Relaxed surfaces of Bi2Sn3Te3 (Pm-3m)

Miller indices refer to the conventional cell with roughly a = 6.3 Å. A slab's termination, or an adsorbate's site, needn't be the most stable one. Unless it was free, the lattice is the bulk crystal's, which may come from another functional.

A (100) slab (4 Bi, 6 Sn and 6 Te atoms), relaxed in r2SCAN+rVV10 with the first 8 atoms held:
16
Lattice="6.3382 0 0 0 6.3382 0 0 0 23.9673" pbc="T T F"
Te 0 0 10.399
Sn 3.169 0 10.399
Sn 0 3.169 10.399
Bi 3.169 3.169 10.399
Bi 0 0 13.568
Te 3.169 0 13.568
Te 0 3.169 13.568
Sn 3.169 3.169 13.568
Bi 0 0 7.186
Te 3.169 0 7.311
Te 0 3.169 7.311
Sn 3.169 3.169 7.372
Sn 3.169 0 16.576
Sn 0 3.169 16.576
Te 0 0 16.683
Bi 3.169 3.169 16.687

A (310) slab (12 Bi, 18 Sn and 18 Te atoms), relaxed in r2SCAN+rVV10 with the first 20 atoms held:
48
Lattice="6.3382 0 0 0 20.0432 0 0 0 28.4902" pbc="T T F"
Sn 0 6.013 12.241
Bi 3.169 6.013 12.241
Bi 0 16.035 12.241
Te 3.169 16.035 12.241
Te 0 3.006 13.243
Sn 3.169 3.006 13.243
Te 0 13.028 13.243
Sn 3.169 13.028 13.243
Sn 0 0 14.245
Bi 3.169 0 14.245
Bi 0 10.022 14.245
Te 3.169 10.022 14.245
Te 0 7.015 15.247
Sn 3.169 7.015 15.247
Te 0 17.037 15.247
Sn 3.169 17.037 15.247
Bi 0 4.009 16.249
Te 3.169 4.009 16.249
Sn 0 14.03 16.249
Bi 3.169 14.03 16.249
Te 0 0.981 7.334
Sn 3.169 0.775 7.492
Bi 3.169 17.895 8.15
Sn 0 18.113 8.401
Te 0 14.978 9.341
Sn 3.169 14.938 9.469
Bi 0 2.067 10.058
Te 3.169 2.025 10.197
Bi 3.169 11.985 10.301
Sn 0 12.054 10.409
Sn 3.169 19.082 10.992
Te 0 19.128 11.216
Te 0 8.96 11.322
Sn 3.169 9.007 11.444
Sn 3.169 1.019 17.063
Te 0 1.064 17.214
Te 0 11.03 17.275
Sn 3.169 10.862 17.436
Bi 0 18.024 18.247
Te 3.169 18.056 18.192
Bi 3.169 7.872 18.309
Sn 0 8.246 18.301
Sn 3.169 15.148 19.036
Te 0 15.144 19.155
Te 3.169 12.034 20.251
Bi 0 12.022 20.472
Sn 3.169 9.201 21.025
Te 0 9.237 21.226

A (110) slab (6 Bi, 9 Sn and 9 Te atoms), relaxed in r2SCAN+rVV10 with the first 12 atoms held:
24
Lattice="6.3382 0 0 0 8.9636 0 0 0 27.9054" pbc="T T F"
Te 0 2.241 11.712
Sn 3.169 2.241 11.712
Te 0 6.723 11.712
Sn 3.169 6.723 11.712
Bi 0 0 13.953
Te 3.169 0 13.953
Sn 0 4.482 13.953
Bi 3.169 4.482 13.953
Te 0 2.241 16.194
Sn 3.169 2.241 16.194
Te 0 6.723 16.194
Sn 3.169 6.723 16.194
Te 0 6.635 7.335
Sn 3.169 6.721 7.491
Bi 0 4.472 9.328
Te 3.169 4.53 9.479
Sn 0 8.765 9.517
Bi 3.169 8.949 9.509
Te 3.169 4.53 18.426
Sn 0 8.765 18.389
Bi 3.169 8.949 18.396
Bi 0 4.472 18.578
Sn 3.169 6.721 20.414
Te 0 6.635 20.57

A (210) slab (8 Bi, 12 Sn and 12 Te atoms), relaxed in r2SCAN+rVV10 with the first 12 atoms held:
32
Lattice="6.3382 0 0 0 14.1727 0 0 0 25.7982" pbc="T T F"
Bi 0 2.835 11.482
Te 3.169 2.835 11.482
Te 0 9.921 11.482
Sn 3.169 9.921 11.482
Te 0 0 12.899
Sn 3.169 0 12.899
Sn 0 7.086 12.899
Bi 3.169 7.086 12.899
Te 0 4.252 14.316
Sn 3.169 4.252 14.316
Bi 0 11.338 14.316
Te 3.169 11.338 14.316
Te 0 11.319 7.301
Sn 3.169 11.318 7.393
Bi 0 8.626 8.533
Te 3.169 8.656 8.67
Te 0 1.499 8.839
Sn 3.169 1.411 8.852
Sn 0 12.818 9.916
Bi 3.169 12.805 10.033
Sn 3.169 5.716 10.225
Te 0 5.784 10.158
Sn 0 1.312 15.58
Bi 3.169 1.393 15.698
Te 0 8.536 15.763
Sn 3.169 8.422 16.054
Bi 0 5.529 16.908
Te 3.169 5.615 17.071
Sn 3.169 12.551 17.051
Te 0 12.833 17.179
Sn 0 10.125 18.297
Bi 3.169 9.949 18.672
